Relaxed crystal structures

InAlP2 (Cm), relaxed in r2SCANh:
{"group": "Cm", "cell": {"a": 6.931, "b": 12.009, "c": 6.579, "beta": 90}, "sites": [["In", "2a", 0.3333, 0, 0], ["Al", "4b", 0.8252, 0.1641, -0.001], ["Al", "2a", 0.6663, 0, 0.4992], ["In", "4b", 0.1578, 0.1696, 0.5011], ["P", "2a", 0.3452, 0, 0.387], ["P", "4b", 0.8184, 0.1574, 0.36], ["P", "2a", 0.6806, 0, 0.8622], ["P", "4b", 0.1514, 0.1761, 0.8886]]}

InAlP2 (Pmn21), relaxed in r2SCANh:
{"group": "Pmn2_1", "cell": {"a": 4.006, "b": 6.948, "c": 6.566}, "sites": [["In", "2a", 0, 0.0907, 0], ["Al", "2a", 0, 0.4208, 0.4993], ["P", "2a", 0, 0.1, 0.3854], ["P", "2a", 0, 0.4355, 0.8647]]}

InAlP2 (Pmc21), relaxed in r2SCANh:
{"group": "Pmc2_1", "cell": {"a": 4.001, "b": 6.935, "c": 6.586}, "sites": [["Al", "2a", 0, 0.3372, 0], ["In", "2b", 0.5, 0.8287, 0.0026], ["P", "2a", 0, 0.3492, 0.3605], ["P", "2b", 0.5, 0.8195, 0.3901]]}

InAlP2 (P1), relaxed in r2SCANh:
{"group": "P1", "cell": {"a": 7.697, "b": 7.71, "c": 7.698, "alpha": 53.49, "beta": 53.54, "gamma": 53.48}, "sites": [["In", "1a", 0, 0, 0], ["Al", "1a", 0.3368, 0.3368, 0.3228], ["Al", "1a", 0.6776, 0.6652, 0.6643], ["In", "1a", 0.5041, 0.1697, 0.8217], ["Al", "1a", 0.8347, 0.5008, 0.1665], ["In", "1a", 0.1791, 0.8317, 0.4985], ["P", "1a", 0.1138, 0.1436, 0.126], ["P", "1a", 0.4733, 0.457, 0.4279], ["P", "1a", 0.7985, 0.7716, 0.8009], ["P", "1a", 0.6144, 0.3141, 0.9523], ["P", "1a", 0.9579, 0.6065, 0.3044], ["P", "1a", 0.3222, 0.9634, 0.6099]]}
